Relaxed surfaces of Bi4Sm2Mg2NiCu (R3m)

Miller indices refer to the conventional cell with roughly a = 4.4 Å, c = 44.0 Å. A slab's termination, or an adsorbate's site, needn't be the most stable one. Unless it was free, the lattice is the bulk crystal's, which may come from another functional.

A (01-18) slab with CO added as an adsorbate (Bi24CCu6Mg12Ni6OSm12), relaxed in RPBE with the first 38 atoms held:
62
Lattice="9.0968 0 0 0 18.4 0 0 0 25.199" pbc="T T F"
Ni 2.275 13.854 7.016
Cu 6.824 9.411 7.236
Bi 6.821 6.893 7.808
Bi 2.275 2.384 7.935
Bi 6.822 2.471 7.949
Bi 2.276 6.979 7.872
Bi 2.275 11.517 8.02
Bi 6.823 11.849 8.033
Bi 2.274 16.2 8.1
Bi 6.821 16.174 8.131
Sm 4.605 0.194 8.192
Sm 9.039 0.191 8.192
Sm 0.06 4.686 8.195
Sm 4.49 4.686 8.195
Mg 4.573 13.954 8.237
Mg 9.073 13.955 8.24
Mg 0.101 8.839 8.43
Mg 4.447 8.848 8.427
Cu 0 11.598 9.714
Cu 4.548 11.598 9.714
Ni 0 16.145 9.751
Ni 4.548 16.145 9.751
Sm 2.274 2.41 11.304
Sm 6.823 2.41 11.304
Bi 0 4.692 11.317
Bi 4.548 4.692 11.317
Sm 2.274 7.008 11.306
Sm 6.823 7.008 11.306
Bi 0 9.319 11.299
Bi 4.548 9.319 11.299
Bi 0 13.907 11.307
Bi 4.548 13.907 11.307
Mg 2.274 16.187 11.321
Mg 6.823 16.187 11.321
Bi 0 18.371 11.401
Bi 4.548 18.371 11.401
Mg 2.274 11.38 11.465
Mg 6.823 11.38 11.465
Cu 2.267 13.812 12.909
Cu 6.831 13.805 12.901
Ni 2.269 18.393 12.982
Ni 6.826 18.389 12.982
Mg 4.546 0.018 14.411
Mg 0 0.254 14.41
Sm 4.548 4.725 14.432
Sm 0.004 9.282 14.411
Sm 4.546 9.337 14.411
Mg 4.555 13.468 14.417
Sm 0.002 4.777 14.47
Mg 9.093 13.595 14.474
Bi 2.086 16.121 14.572
Bi 7.001 16.115 14.578
Bi 2.342 2.223 14.662
Bi 6.753 2.214 14.667
Bi 2.307 7.006 14.698
Bi 6.792 7.005 14.674
Bi 2.242 11.614 14.748
Bi 6.857 11.607 14.761
Cu 4.543 15.956 15.589
Ni 9.095 2.597 16.009
C 9.09 3.662 17.405
O 9.086 4.257 18.409
